Computed properties of CoAlGe (P4/nmm)

CoAlGe was derived from CoGaGe (P4/nmm; itself a constructed crystal) by replacing Ga by Al.

How was it computed?
VASP relaxed the cell in PBEsol, with PBE PAW potentials (Al, Co, Ge_d), a 500 eV cutoff, Gaussian smearing of 0.1 eV. A copy was also relaxed with the machine-learned potential MACE-MPA-0.

Computing times, on virtual CPUs of a shared Intel Xeon server
Method | k-points | One run
PBEsol (VASP) | 10×10×7 | not given
r2SCAN (VASP) | 10×10×7 | not given
MACE-MPA-0 | n/a | under 1 s on 1 CPU
PBEsol+DMFT (w2dynamics) | 12×12×8 | 5.3 min on 8 CPUs
One run is the wall time to compute the 6-atom cell from scratch, at fixed geometry with those k-points, plus any analysis of its bands, orbitals and charges, which differs between methods. DMFT's k-points and times are for primitive cells, which can have fewer atoms, and one run covers its bands and all the iterations of its loop.

The anisotropy is the energy with the spins across an axis, as a mean over such directions, less that with them along it. Here that axis is the crystal's main axis of symmetry. It is the spin-orbit part alone, with no dipolar or shape energy, for a perfectly ordered crystal at 0 K, from the magnetic force theorem on a finer k-mesh than the one listed (in the first method, 17×17×12). In tests on 17 metals, PBEsol gave the measured sign for 16, but came within a factor of two for only 10. Bulk CoAlGe was computed with parallel spins. At its relaxed geometry under PBEsol, the lower of two antiparallel starts ends within 15 meV per magnetic atom, so the true order is left open.

What does the calculation predict?
Method | Formation energy (eV/atom) | Spin moment per atom (μB) | Volume per atom (Å³) | Magnetocrystalline anisotropy (positive for an easy axis), in meV/atom
PBEsol | −0.381 | 0.13 | 13.85 | 0.012
MACE-MPA-0 | −0.359 | n/a | 14.21 | n/a

It has no band gap in PBEsol, and the states at the Fermi level are mainly Co d. Dynamical mean-field theory (PBEsol+DMFT in w2dynamics; U = 7.3 eV and J = 0.88 eV on Co d) describes the paramagnet at 600 K. Such results depend on U and J. The paramagnet is a Fermi liquid. It has a mass enhancement of 1.4 and no large unscreened d moment.

What is known of its stability?
At 0 K, MACE-MPA-0 finds no imaginary vibration in a supercell of 48 atoms.

Where are the atoms?
The crystal is tetragonal (P4/nmm). Its primitive cell in extended XYZ format, in Å:
6
Lattice="-3.8836 0 0 0 -3.8836 0 0 0 5.511" pbc="T T T"
Co 0 0 0
Co -1.942 -1.942 0
Al -1.942 0 1.525
Al 0 -1.942 3.986
Ge -1.942 0 4.042
Ge 0 -1.942 1.469